Relaxed structures: Cu3Al with Fe on 4 of 18 Cu sites and Bi on 3 of 6 Al sites

The cell and atoms relaxed within their starting symmetry. The learned potential PET-MAD chose the sites of any additives.

The crystal (Al3Bi3Cu14Fe4), relaxed in r2SCAN:
24
Lattice="6.4137 -0.0492 0.038 2.9132 6.3288 0.0901 0.53 1.4086 8.2694" pbc="T T T"
Cu 5.737 1.521 0.272
Cu 6.786 6.007 0.547
Cu 1.894 3.917 0.95
Bi 3.996 5.739 0.992
Cu 5.827 3.659 1.592
Al 3.721 2.135 1.837
Cu 1.122 1.887 2.166
Cu 8.268 6.679 2.531
Cu 5.927 6.256 3.025
Cu 4.059 4.242 3.361
Bi 7.585 4.13 3.768
Fe 5.392 2.318 4.057
Fe 3.048 2.107 4.483
Bi 3.803 6.711 4.681
Fe 7.433 6.587 5.214
Cu 5.508 4.616 5.504
Cu 2.931 4.368 5.952
Cu 7.275 2.707 6.258
Al 4.667 2.492 6.568
Fe 5.647 7.145 6.702
Cu 9.087 6.749 7.21
Al 7.176 5.042 7.395
Cu 4.598 4.762 7.835
Cu 2.621 3.138 8.048
